Relaxed structures from a DFT study of an adlayer of N(CH3)2 on Si-terminated C49-TiSi2(021) (axes a < c < b)

They can include metastable forms and reference structures, such as a clean host or a free molecule. Learned potentials proposed many of the starting structures, and made any amorphous part.

A slab (C20H60N10Si60Ti30), relaxed in rev-vdW-DF2 with the first 50 atoms held:
180
Lattice="11.7086 0 0 -1.6479 11.592 0 0 0 25" pbc="T T F"
Si 1.822 2.099 6
Si 10.859 4.418 6
Si 8.188 6.736 6
Si 5.517 9.055 6
Si 2.845 11.373 6
Si 8.806 2.053 6.371
Si 6.135 4.371 6.371
Si 3.464 6.689 6.371
Si 0.793 9.008 6.371
Si 9.83 11.326 6.371
Ti 7.108 0.096 7.026
Ti 4.437 2.414 7.026
Ti 1.766 4.732 7.026
Ti -0.906 7.051 7.026
Ti 8.132 9.369 7.026
Ti 11.299 2.226 7.299
Ti 8.627 4.544 7.299
Ti 5.956 6.863 7.299
Ti 3.285 9.181 7.299
Ti 0.614 11.499 7.299
Si 9.6 0.269 7.954
Si 6.929 2.587 7.954
Si 4.258 4.906 7.954
Si 1.586 7.224 7.954
Si -1.085 9.543 7.954
Si 4.876 0.222 8.325
Si 2.205 2.541 8.325
Si -0.466 4.859 8.325
Si 8.571 7.177 8.325
Si 5.9 9.496 8.325
Si 0.732 0.844 9.162
Si 9.77 3.162 9.162
Si 7.098 5.481 9.162
Si 4.427 7.799 9.162
Si 1.756 10.117 9.162
Si 7.717 0.797 9.533
Si 5.045 3.115 9.533
Si 2.374 5.434 9.533
Si -0.297 7.752 9.533
Si 8.74 10.07 9.533
Ti 3.347 1.158 10.188
Ti 0.676 3.477 10.188
Ti 9.713 5.795 10.188
Ti 7.042 8.114 10.188
Ti 4.371 10.432 10.188
Ti 10.209 0.97 10.46
Ti 7.538 3.289 10.46
Ti 4.866 5.607 10.46
Ti 2.195 7.926 10.46
Ti -0.476 10.244 10.46
Si 5.841 1.34 11.103
Si 3.16 3.677 11.124
Si 0.5 5.983 11.143
Si 9.568 8.284 11.162
Si 6.877 10.611 11.153
Si 1.066 1.243 11.476
Si 10.151 3.51 11.474
Si 7.471 5.933 11.457
Si 4.788 8.247 11.457
Si 2.124 10.566 11.485
Si 6.002 4.27 12.28
Si 3.352 6.572 12.303
Si 0.694 8.871 12.316
Si 9.682 11.167 12.396
Si 8.739 1.895 12.506
Si 3.893 1.869 12.799
Si 1.176 4.165 12.818
Si 4.897 11.157 12.83
Si 10.295 6.398 12.856
Si 7.711 8.657 12.891
Ti 8.545 4.425 13.155
Ti 5.855 6.786 13.228
Ti 3.207 9.117 13.268
Ti 0.493 11.404 13.281
Ti 11.244 2.071 13.375
Ti 6.412 2.159 13.485
Ti 3.854 4.457 13.534
Ti 1.236 6.699 13.588
Ti 10.286 8.972 13.651
Ti 7.473 11.209 13.692
Si 5.684 9.2 14.06
Si 1.956 2.35 14.213
Si 4.475 0.076 14.325
Si 10.776 4.414 14.391
Si 8.187 6.614 14.398
Si 6.486 4.695 14.743
Si 3.681 6.805 14.795
Si 0.972 9.048 14.773
H 5.408 2.701 14.964
H 1.554 5.186 15.021
Si 10.007 11.332 14.952
H -1.003 7.512 15.226
H 6.815 1.496 15.334
H 4.215 3.765 15.363
N 6.402 10.154 15.42
Si 9.733 1.321 15.459
H 9.653 8.983 15.617
H 4.546 11.027 15.598
C 5.794 1.887 15.676
H 0.896 6.785 15.713
N 2.285 2.945 15.822
C 0.939 5.665 15.814
N 4.795 0.936 15.935
N -0.33 5.04 15.93
C 9.931 7.921 15.91
H 7.814 8.714 15.873
N 8.822 7.028 16.02
H 3.519 8.962 15.957
H 2.244 0.712 16.206
C 3.433 3.71 16.158
H 8.664 3.873 16.152
H 6.044 7.359 16.168
C 5.444 10.902 16.187
C 7.389 9.607 16.319
H 7.482 0.292 16.452
N 6.7 4.524 16.53
H 3.2 4.731 16.469
N 1.493 8.83 16.508
H 8.168 10.343 16.506
H 2.815 10.461 16.487
H 6.027 2.478 16.56
N 4.056 6.827 16.59
H 1.528 5.508 16.723
C 2.811 9.394 16.678
N -1.192 11.292 16.691
H 0.671 2.074 16.794
H 0.83 10.687 16.803
C 7.901 3.849 16.943
H 10.427 8.066 16.87
C 0.206 11.57 16.919
C 1.485 2.768 17.001
H 3.975 3.235 16.986
C 5.296 7.463 16.964
H 5.178 10.368 17.116
H 7.715 2.797 17.203
H 5.148 8.534 17.178
N 9.564 1.405 17.256
H 10.822 3.059 17.25
C 10.867 5.3 17.25
H 6.923 9.349 17.284
C 4.682 0.754 17.39
H 1.076 3.722 17.356
H 9.855 4.946 17.376
H 7.494 6.228 17.407
C 8.309 6.941 17.379
H 4.903 5.074 17.454
H -0.814 6.374 17.468
H 2.181 6.867 17.599
H 3.874 0.1 17.696
C 5.843 4.59 17.693
H 3.197 9.234 17.696
H 5.614 0.361 17.835
H 2.1 2.369 17.83
C 3.235 6.705 17.791
H 7.948 7.905 17.765
C 0.757 8.691 17.76
H -0.171 9.262 17.784
H 1.985 0.376 17.938
H 4.497 1.736 17.859
H 8.284 4.325 17.862
H 5.698 7.022 17.886
H 9.692 9.709 17.928
C 9.863 10.802 17.897
C 10.352 2.395 17.966
H -0.2 4.831 18.026
H 0.505 7.64 17.991
H 8.896 11.277 18.037
H 5.652 3.582 18.123
H 9.095 6.621 18.078
H 6.847 11.302 18.067
C 8.707 0.762 18.261
H 3.35 5.718 18.292
H 7.742 1.291 18.399
H 6.34 5.151 18.513
H 3.535 7.455 18.543
H 11.137 1.914 18.587
H 9.722 2.991 18.649
H 1.365 9.06 18.602
H -1.226 11.051 18.775
H 9.223 0.805 19.236

A slab (C20H60N10Si60Ti30), relaxed in rev-vdW-DF2 with the first 50 atoms held:
180
Lattice="11.7086 0 0 -1.6479 11.592 0 0 0 25" pbc="T T F"
Si 1.822 2.099 6
Si 10.859 4.418 6
Si 8.188 6.736 6
Si 5.517 9.055 6
Si 2.845 11.373 6
Si 8.806 2.053 6.371
Si 6.135 4.371 6.371
Si 3.464 6.689 6.371
Si 0.793 9.008 6.371
Si 9.83 11.326 6.371
Ti 7.108 0.096 7.026
Ti 4.437 2.414 7.026
Ti 1.766 4.732 7.026
Ti -0.906 7.051 7.026
Ti 8.132 9.369 7.026
Ti 11.299 2.226 7.299
Ti 8.627 4.544 7.299
Ti 5.956 6.863 7.299
Ti 3.285 9.181 7.299
Ti 0.614 11.499 7.299
Si 9.6 0.269 7.954
Si 6.929 2.587 7.954
Si 4.258 4.906 7.954
Si 1.586 7.224 7.954
Si -1.085 9.543 7.954
Si 4.876 0.222 8.325
Si 2.205 2.541 8.325
Si -0.466 4.859 8.325
Si 8.571 7.177 8.325
Si 5.9 9.496 8.325
Si 0.732 0.844 9.162
Si 9.77 3.162 9.162
Si 7.098 5.481 9.162
Si 4.427 7.799 9.162
Si 1.756 10.117 9.162
Si 7.717 0.797 9.533
Si 5.045 3.115 9.533
Si 2.374 5.434 9.533
Si -0.297 7.752 9.533
Si 8.74 10.07 9.533
Ti 3.347 1.158 10.188
Ti 0.676 3.477 10.188
Ti 9.713 5.795 10.188
Ti 7.042 8.114 10.188
Ti 4.371 10.432 10.188
Ti 10.209 0.97 10.46
Ti 7.538 3.289 10.46
Ti 4.866 5.607 10.46
Ti 2.195 7.926 10.46
Ti -0.476 10.244 10.46
Si 5.841 1.339 11.095
Si 3.16 3.677 11.126
Si 0.501 5.977 11.146
Si 9.566 8.288 11.165
Si 6.885 10.612 11.156
Si 1.06 1.237 11.476
Si 10.153 3.513 11.472
Si 7.47 5.939 11.457
Si 4.789 8.245 11.458
Si 2.129 10.562 11.48
Si 6 4.279 12.276
Si 3.353 6.571 12.306
Si 0.694 8.867 12.31
Si 9.7 11.182 12.445
Si 8.737 1.892 12.493
Si 3.893 1.866 12.79
Si 1.184 4.147 12.831
Si 4.905 11.164 12.822
Si 10.293 6.404 12.867
Si 7.71 8.661 12.9
Ti 8.544 4.423 13.143
Ti 5.856 6.789 13.239
Ti 3.21 9.12 13.266
Ti 0.517 11.396 13.274
Ti 11.238 2.081 13.384
Ti 6.405 2.167 13.467
Ti 3.856 4.455 13.539
Ti 1.232 6.699 13.586
Ti 10.288 8.971 13.652
Ti 7.478 11.212 13.697
Si 5.677 9.223 14.065
Si 1.964 2.292 14.224
Si 4.492 0.08 14.325
Si 10.769 4.422 14.374
Si 8.205 6.597 14.397
Si 6.501 4.684 14.736
Si 3.669 6.807 14.795
Si 0.964 9.062 14.761
H 5.38 2.697 14.919
H 1.541 5.177 15.012
Si -1.481 11.281 15.106
H 6.832 1.528 15.304
H 4.194 3.76 15.396
H -0.958 7.576 15.437
N 6.414 10.178 15.423
Si 9.934 1.22 15.51
H 9.542 8.972 15.507
C 5.799 1.904 15.643
H 4.593 11.106 15.641
H 0.918 6.794 15.684
N 2.297 2.86 15.839
C 0.93 5.673 15.798
H 7.71 8.626 15.839
N 4.835 0.935 15.939
N -0.353 5.079 15.904
N 8.803 7.015 16.029
C 9.859 7.974 15.954
H 3.544 8.932 16.026
H 8.666 3.748 16.136
C 3.406 3.679 16.183
H 6.042 7.335 16.161
C 5.493 10.947 16.217
C 7.388 9.561 16.286
H 2.551 0.302 16.376
H 8.244 10.225 16.416
H 2.83 10.475 16.376
H 7.567 0.322 16.492
H 6.022 2.521 16.508
N 6.723 4.463 16.515
H 3.13 4.694 16.481
N 1.483 8.882 16.468
N 4.052 6.821 16.592
H 1.507 5.505 16.712
C 2.799 9.431 16.665
H 0.675 1.982 16.797
C 7.908 3.764 16.933
H 10.165 8.303 16.95
N -0.975 11.084 16.851
C 1.422 2.758 16.972
H 3.953 3.24 17.028
C 5.296 7.452 16.957
H 5.218 10.409 17.142
H 7.702 2.718 17.226
H 0.913 3.704 17.172
C 10.825 5.35 17.213
H 5.153 8.528 17.163
C 0.345 11.514 17.24
N 9.738 1.344 17.298
H 10.758 3.151 17.27
H 9.824 4.965 17.333
H 6.944 9.351 17.272
C 4.765 0.793 17.405
H 4.931 5.062 17.407
H 7.491 6.142 17.386
H -0.9 6.427 17.409
C 8.267 6.896 17.377
H 2.199 6.684 17.649
C 5.857 4.561 17.67
C 0.757 8.54 17.675
H -0.195 9.067 17.741
H 3.125 9.354 17.713
H 0.902 10.697 17.703
H 5.774 0.664 17.835
H 4.34 1.711 17.845
H 8.308 4.255 17.835
C 3.268 6.709 17.816
H 0.538 7.464 17.756
H 7.848 7.839 17.756
H 2.511 11.559 17.754
H 2.004 2.519 17.883
H 5.693 7.015 17.883
H 9.031 10.375 17.942
H 1.944 0.71 18.006
C 10.355 2.455 17.995
H -0.231 4.914 18.002
H 7.075 11.187 18.031
H 5.639 3.562 18.107
H 9.053 6.616 18.093
C 9.995 10.862 18.084
C 8.944 0.627 18.293
H 3.544 5.805 18.404
H 7.985 1.146 18.507
H 6.355 5.12 18.491
H 3.46 7.566 18.486
H 11.486 0.209 18.64
H 9.623 2.977 18.636
H 1.344 8.806 18.568
H 11.174 2.122 18.667
H -1.123 10.218 18.765
H 9.501 0.606 19.247

A slab (C20H60N10Si60Ti30), relaxed in rev-vdW-DF2 with the first 50 atoms held:
180
Lattice="11.7086 0 0 -1.6479 11.592 0 0 0 25" pbc="T T F"
Si 1.822 2.099 6
Si 10.859 4.418 6
Si 8.188 6.736 6
Si 5.517 9.055 6
Si 2.845 11.373 6
Si 8.806 2.053 6.371
Si 6.135 4.371 6.371
Si 3.464 6.689 6.371
Si 0.793 9.008 6.371
Si 9.83 11.326 6.371
Ti 7.108 0.096 7.026
Ti 4.437 2.414 7.026
Ti 1.766 4.732 7.026
Ti -0.906 7.051 7.026
Ti 8.132 9.369 7.026
Ti 11.299 2.226 7.299
Ti 8.627 4.544 7.299
Ti 5.956 6.863 7.299
Ti 3.285 9.181 7.299
Ti 0.614 11.499 7.299
Si 9.6 0.269 7.954
Si 6.929 2.587 7.954
Si 4.258 4.906 7.954
Si 1.586 7.224 7.954
Si -1.085 9.543 7.954
Si 4.876 0.222 8.325
Si 2.205 2.541 8.325
Si -0.466 4.859 8.325
Si 8.571 7.177 8.325
Si 5.9 9.496 8.325
Si 0.732 0.844 9.162
Si 9.77 3.162 9.162
Si 7.098 5.481 9.162
Si 4.427 7.799 9.162
Si 1.756 10.117 9.162
Si 7.717 0.797 9.533
Si 5.045 3.115 9.533
Si 2.374 5.434 9.533
Si -0.297 7.752 9.533
Si 8.74 10.07 9.533
Ti 3.347 1.158 10.188
Ti 0.676 3.477 10.188
Ti 9.713 5.795 10.188
Ti 7.042 8.114 10.188
Ti 4.371 10.432 10.188
Ti 10.209 0.97 10.46
Ti 7.538 3.289 10.46
Ti 4.866 5.607 10.46
Ti 2.195 7.926 10.46
Ti -0.476 10.244 10.46
Si 0.491 5.995 11.115
Si 9.524 8.316 11.145
Si 5.897 1.298 11.188
Si 3.18 3.659 11.152
Si 6.852 10.62 11.155
Si 1.086 1.287 11.454
Si 10.133 3.606 11.49
Si 7.462 5.865 11.464
Si 4.813 8.193 11.469
Si 2.124 10.573 11.466
Si 0.657 8.921 12.305
Si 9.721 11.224 12.337
Si 8.74 1.929 12.379
Si 5.984 4.188 12.357
Si 3.399 6.556 12.456
Si 7.606 8.791 12.716
Si 1.179 4.241 12.825
Si 10.242 6.522 12.815
Si 4.064 1.71 12.889
Si 4.976 11.033 12.862
Ti 5.902 6.69 13.248
Ti 3.19 9.058 13.191
Ti 11.233 2.179 13.291
Ti 8.5 4.44 13.312
Ti 0.503 11.447 13.252
Ti 1.117 6.814 13.502
Ti 6.599 2.049 13.649
Ti 10.235 9.087 13.59
Ti 7.583 11.319 13.585
Ti 3.76 4.341 13.7
Si 2.046 2.302 13.946
Si 8.171 6.944 14.224
Si 10.848 4.744 14.331
Si 2.853 11.237 14.417
Si 1.058 9.363 14.799
H 7.471 9.57 14.833
Si 6.198 4.432 14.882
Si 5.006 8.442 14.856
Si 9.955 11.544 14.859
Si 9.132 1.953 14.974
H 0.512 7.365 15.23
H 10.539 7.82 15.163
H 7.011 0.677 15.281
H 1.596 5.83 15.329
N 2.541 3.163 15.444
Si 4.189 6.166 15.446
H 5.808 2.066 15.512
H 6.846 11.135 15.598
H 9.644 9.336 15.722
C 7.024 10.027 15.74
C 0.703 6.371 15.761
N 8.601 7.47 15.83
C 6.169 1.059 15.897
H 3.895 1.648 15.922
N -0.485 5.602 15.895
C 9.79 8.234 15.883
N 5.126 0.093 16.031
H 0.64 2.426 16
H 0.769 4.172 16.005
N 5.86 9.302 16.142
C 1.312 3.268 16.228
H 4.489 3.3 16.176
H 8.494 5.133 16.177
C 3.624 2.646 16.259
H 2.184 0.657 16.356
H 3.346 9.168 16.4
H 7.798 9.962 16.508
N 1.273 9.242 16.6
N -1.41 11.545 16.633
H 10.814 3.294 16.697
N 6.561 4.478 16.664
H 1.055 6.756 16.721
N 9.38 1.795 16.798
H 8.414 3.509 16.847
H 10.282 8.127 16.848
H 6.592 1.327 16.861
C 7.978 4.505 16.915
H 7.059 6.715 16.995
C 7.935 7.358 17.1
H 2.65 7.685 17.056
C 2.56 8.776 17.052
C 1.479 0.455 17.17
H 2.273 4.946 17.172
N 4.032 6.069 17.234
H 3.325 2.607 17.315
H 1.523 3.233 17.303
C 10.882 5.517 17.307
C 4.59 0.044 17.387
C 10.388 2.617 17.429
H 2.029 11.05 17.391
H 9.919 5.066 17.479
H 7.63 8.338 17.491
H -0.59 9.549 17.513
C 5.52 9.691 17.491
H 5.263 10.753 17.532
H 8.386 11.322 17.461
H 8.009 0.399 17.633
H -0.856 6.531 17.737
C 0.38 9.123 17.728
C 9.421 11.128 17.713
H 4.372 1.046 17.785
H 1.327 1.372 17.767
C 5.915 3.892 17.828
H 5.617 7.33 17.8
C 8.546 1.308 17.887
H 11.19 2.013 17.881
H 6.007 2.792 17.891
H 4.86 4.137 17.872
H 8.155 4.909 17.927
H -0.07 4.952 17.888
C 2.91 5.442 17.892
H 8.612 6.921 17.856
H 4.684 9.137 17.899
H 0.29 11.335 17.857
H 9.51 10.058 17.991
H 0.262 8.074 18.075
H 2.734 9.131 18.082
H 3.656 11.18 18.088
H 9.947 3.219 18.245
C 4.814 6.751 18.243
H 6.384 9.545 18.172
H 7.829 2.072 18.253
H 2.302 6.189 18.45
H 11.3 0.106 18.631
H 3.237 4.696 18.648
H 0.803 9.657 18.606
H 6.399 4.288 18.74
H 9.181 1.066 18.756
H 4.17 7.424 18.844
H 5.253 6.029 18.956

A slab (C20H60N10Si60Ti30), relaxed in rev-vdW-DF2 with the first 50 atoms held:
180
Lattice="11.7086 0 0 -1.6479 11.592 0 0 0 25" pbc="T T F"
Si 1.822 2.099 6
Si 10.859 4.418 6
Si 8.188 6.736 6
Si 5.517 9.055 6
Si 2.845 11.373 6
Si 8.806 2.053 6.371
Si 6.135 4.371 6.371
Si 3.464 6.689 6.371
Si 0.793 9.008 6.371
Si 9.83 11.326 6.371
Ti 7.108 0.096 7.026
Ti 4.437 2.414 7.026
Ti 1.766 4.732 7.026
Ti -0.906 7.051 7.026
Ti 8.132 9.369 7.026
Ti 11.299 2.226 7.299
Ti 8.627 4.544 7.299
Ti 5.956 6.863 7.299
Ti 3.285 9.181 7.299
Ti 0.614 11.499 7.299
Si 9.6 0.269 7.954
Si 6.929 2.587 7.954
Si 4.258 4.906 7.954
Si 1.586 7.224 7.954
Si -1.085 9.543 7.954
Si 4.876 0.222 8.325
Si 2.205 2.541 8.325
Si -0.466 4.859 8.325
Si 8.571 7.177 8.325
Si 5.9 9.496 8.325
Si 0.732 0.844 9.162
Si 9.77 3.162 9.162
Si 7.098 5.481 9.162
Si 4.427 7.799 9.162
Si 1.756 10.117 9.162
Si 7.717 0.797 9.533
Si 5.045 3.115 9.533
Si 2.374 5.434 9.533
Si -0.297 7.752 9.533
Si 8.74 10.07 9.533
Ti 3.347 1.158 10.188
Ti 0.676 3.477 10.188
Ti 9.713 5.795 10.188
Ti 7.042 8.114 10.188
Ti 4.371 10.432 10.188
Ti 10.209 0.97 10.46
Ti 7.538 3.289 10.46
Ti 4.866 5.607 10.46
Ti 2.195 7.926 10.46
Ti -0.476 10.244 10.46
Si 0.491 5.995 11.115
Si 9.524 8.316 11.145
Si 5.897 1.298 11.188
Si 3.18 3.66 11.152
Si 6.852 10.62 11.155
Si 1.086 1.287 11.454
Si 10.132 3.606 11.49
Si 7.462 5.865 11.464
Si 4.813 8.192 11.469
Si 2.124 10.573 11.466
Si 0.656 8.921 12.305
Si 9.722 11.225 12.337
Si 8.74 1.93 12.379
Si 5.984 4.189 12.357
Si 3.398 6.556 12.455
Si 7.605 8.791 12.717
Si 1.179 4.241 12.826
Si 10.242 6.522 12.814
Si 4.064 1.711 12.889
Si 4.977 11.033 12.864
Ti 3.189 9.058 13.191
Ti 11.233 2.179 13.29
Ti 8.5 4.441 13.312
Ti 5.902 6.689 13.25
Ti 0.503 11.447 13.251
Ti 1.117 6.814 13.502
Ti 6.599 2.05 13.65
Ti 10.235 9.086 13.59
Ti 7.584 11.321 13.586
Ti 3.76 4.341 13.699
Si 2.046 2.302 13.946
Si 8.172 6.946 14.224
Si 10.847 4.744 14.331
Si 2.854 11.239 14.415
Si 5.012 8.452 14.849
Si 1.056 9.363 14.797
H 7.481 9.571 14.837
Si 6.2 4.431 14.883
Si 9.956 11.545 14.859
Si 9.133 1.955 14.974
H 0.514 7.366 15.232
H 10.541 7.821 15.163
H 7.012 0.681 15.285
H 1.596 5.829 15.328
N 2.541 3.163 15.444
Si 4.193 6.166 15.438
H 5.806 2.068 15.51
H 6.851 11.138 15.598
H 9.647 9.337 15.722
C 7.03 10.03 15.742
C 0.704 6.371 15.761
N 8.602 7.472 15.83
C 6.167 1.063 15.897
H 3.896 1.649 15.925
N -0.485 5.603 15.894
C 9.792 8.235 15.883
N 5.126 0.094 16.03
H 0.64 2.427 16.001
H 0.769 4.173 16.003
N 5.864 9.305 16.14
C 1.312 3.268 16.228
H 4.488 3.301 16.177
H 8.496 5.133 16.178
C 3.624 2.647 16.26
H 2.186 0.656 16.355
H 3.346 9.172 16.396
H 7.8 9.966 16.514
N 1.272 9.243 16.598
N -1.408 11.546 16.633
H 10.816 3.295 16.699
N 6.562 4.479 16.664
H 1.056 6.754 16.722
N 9.381 1.796 16.798
H 8.415 3.51 16.847
H 10.284 8.129 16.849
H 6.587 1.333 16.862
C 7.979 4.506 16.916
H 7.062 6.715 16.996
H 2.651 7.685 17.043
C 2.561 8.776 17.045
C 7.936 7.359 17.1
C 1.482 0.455 17.169
H 2.278 4.946 17.167
N 4.035 6.074 17.226
H 3.325 2.609 17.316
H 1.522 3.236 17.303
C 10.882 5.518 17.306
C 4.59 0.043 17.387
C 10.389 2.617 17.43
H 2.031 11.048 17.391
H 9.92 5.065 17.48
H 7.63 8.339 17.491
H -0.589 9.55 17.516
C 5.519 9.695 17.488
H 5.264 10.757 17.528
H 8.389 11.327 17.464
H 8.006 0.403 17.63
H -0.857 6.532 17.736
C 0.382 9.123 17.728
C 9.424 11.13 17.714
H 4.37 1.044 17.785
H 1.331 1.373 17.766
C 5.915 3.895 17.829
H 5.618 7.338 17.791
C 8.546 1.31 17.886
H 11.19 2.013 17.882
H 6.007 2.796 17.895
H 4.86 4.141 17.871
H 8.156 4.909 17.929
H -0.068 4.954 17.887
C 2.914 5.447 17.886
H 8.614 6.923 17.856
H 4.681 9.143 17.892
H 0.292 11.335 17.857
H 9.51 10.059 17.991
H 0.265 8.074 18.075
H 2.735 9.125 18.078
H 3.658 11.181 18.087
H 9.948 3.219 18.247
C 4.817 6.757 18.235
H 6.381 9.546 18.172
H 7.83 2.074 18.252
H 2.304 6.195 18.441
H 11.306 0.106 18.632
H 3.242 4.705 18.645
H 0.806 9.657 18.605
H 6.398 4.293 18.74
H 9.18 1.065 18.755
H 4.172 7.429 18.837
H 5.257 6.037 18.948
